Relaxed structures: Fm-3m VN(100) on Pn-3m SiC2N4(100)

5 cells of VN(100) on 1 of SiC2N4(100), with [031] along [010]; the film is strained by +2.4% and +2.4% in the plane and −1.1% along its normal. The learned potential PET-MAD placed the film on the substrate, for up to three pairs of terminations. DFT then relaxed up to 6 Å on each side of the interface, with the rest of the substrate held and the rest of the film rigid, and the same atoms of each slab alone.

The interface (12 C, 54 N, 6 Si and 30 V atoms), relaxed in r2SCAN+rVV10:
102
Lattice="6.6394 0 0 0 6.6394 0 0 0 44.8" pbc="T T F"
N 6.245 0.364 7.091
C 5.954 1.145 7.912
N 5.714 2.079 8.792
Si 4.479 2.368 9.758
N 3.153 1.408 9.997
C 2.099 1.256 10.584
N 4.383 3.797 10.624
C 5.116 4.765 10.768
N 5.746 5.757 10.949
N 1.054 1.085 11.135
Si 0.052 0.044 12.02
N 5.674 0.966 12.95
N 0.966 5.674 12.95
C 4.98 1.66 13.644
C 1.66 4.98 13.644
N 4.286 2.354 14.338
N 2.354 4.286 14.338
Si 3.32 3.32 15.304
N 2.354 2.354 16.27
N 4.286 4.286 16.27
C 1.66 1.66 16.964
C 4.98 4.98 16.964
N 0.966 0.966 17.658
N 5.674 5.674 17.658
Si 0 0 18.624
N 5.674 0.966 19.59
N 0.966 5.674 19.59
C 4.98 1.66 20.283
C 1.66 4.98 20.283
N 4.286 2.354 20.977
N 2.354 4.286 20.977
Si 3.282 3.276 21.941
N 2.208 2.244 22.756
N 4.316 4.253 22.872
C 1.432 1.687 23.487
C 5.091 4.766 23.63
N 0.593 1.153 24.198
N 5.857 5.277 24.428
C 2.407 4.455 25.125
N 1.923 5.615 25.149
Si 0.36 6.352 25.108
N 2.973 3.412 25.218
N 6.56 0.019 26.746
N 5.221 2.554 27.002
N 2.61 1.188 27.087
V 3.304 2.952 27.193
N 4.037 5.249 27.174
V 4.595 0.628 27.332
V 0.45 2.055 27.34
N 1.198 3.844 27.321
V 5.798 4.415 27.311
V 2.288 5.986 27.282
V 5.273 2.725 29.125
N 4.685 0.644 29.189
V 2.583 1.271 29.154
N 0.603 1.839 29.195
N 3.34 3.253 29.19
N 6.018 4.616 29.211
V 4.052 5.328 29.201
N 1.979 5.893 29.198
V 1.402 3.723 29.281
V 6.583 6.489 29.421
V 4.716 0.44 31.206
N 2.734 1.187 31.201
V 0.807 2.031 31.221
N 5.328 2.599 31.238
N 3.965 5.133 31.223
V 3.1 3.116 31.288
N 1.273 4.015 31.251
V 5.876 4.709 31.283
V 2.193 5.939 31.307
N 0.095 6.616 31.291
N 4.637 0.594 33.241
V 2.645 1.258 33.241
N 0.654 1.922 33.241
V 5.301 2.586 33.241
N 3.309 3.25 33.241
V 1.317 3.914 33.241
N 5.965 4.578 33.241
V 3.973 5.242 33.241
N 1.981 5.906 33.241
V 6.629 6.57 33.241
V 4.646 0.595 35.339
N 2.654 1.26 35.26
V 0.663 1.922 35.339
N 5.309 2.588 35.26
V 3.318 3.25 35.339
N 1.326 3.916 35.26
V 5.974 4.578 35.339
N 3.982 5.243 35.26
V 1.99 5.906 35.339
N 6.637 6.571 35.26
V 2.649 1.258 37.135
V 5.305 2.586 37.135
V 1.321 3.914 37.135
V 3.977 5.242 37.135
V 6.633 6.57 37.135
N 4.645 0.596 37.358
N 0.662 1.924 37.358
N 3.317 3.252 37.358
N 5.973 4.58 37.358
N 1.989 5.907 37.358

The strained slab of Fm-3m VN(100) alone (30 N and 30 V atoms), relaxed in r2SCAN+rVV10:
60
Lattice="6.6394 0 0 0 6.6394 0 0 0 24" pbc="T T F"
N 2.58 0.969 6.822
N 6.562 6.322 6.797
N 5.184 2.35 6.939
N 1.209 3.641 6.934
N 3.862 5.005 6.925
V 4.689 0.287 7.108
V 0.614 1.644 7.129
V 3.08 2.847 7.099
V 5.811 4.393 7.133
V 1.841 5.807 7.09
V 2.438 1.153 8.884
V 4.019 5.075 8.942
N 1.833 5.708 8.929
V 6.372 6.227 8.87
N 4.433 0.398 9.031
N 0.422 1.632 9.009
V 5.015 2.292 8.951
N 3.21 3.092 9.021
V 1.271 3.507 8.988
N 5.895 4.241 9.021
N 2.597 0.983 10.958
V 0.668 1.749 11.033
N 1.145 3.757 11.008
V 5.728 4.468 11.047
N 3.74 4.937 10.989
N 6.557 6.383 10.959
V 4.627 0.111 11.081
N 5.169 2.349 11.053
V 2.994 2.887 11.079
V 1.813 5.841 11.077
N 4.489 0.338 13.015
V 2.497 1.002 13.015
N 0.505 1.666 13.015
V 5.153 2.33 13.015
N 3.161 2.994 13.015
V 1.169 3.657 13.015
N 5.817 4.321 13.015
V 3.825 4.985 13.015
N 1.833 5.649 13.015
V 6.481 6.313 13.015
N 2.506 1.003 15.034
N 5.161 2.331 15.034
N 1.178 3.659 15.034
N 3.834 4.987 15.034
N 6.489 6.315 15.034
V 4.498 0.338 15.114
V 0.515 1.666 15.114
V 3.17 2.994 15.114
V 5.826 4.322 15.114
V 1.842 5.65 15.114
V 2.501 1.002 16.91
V 5.157 2.33 16.91
V 1.173 3.658 16.91
V 3.829 4.986 16.91
V 6.485 6.314 16.91
N 4.497 0.34 17.132
N 0.514 1.667 17.132
N 3.169 2.995 17.132
N 5.825 4.323 17.132
N 1.841 5.651 17.132
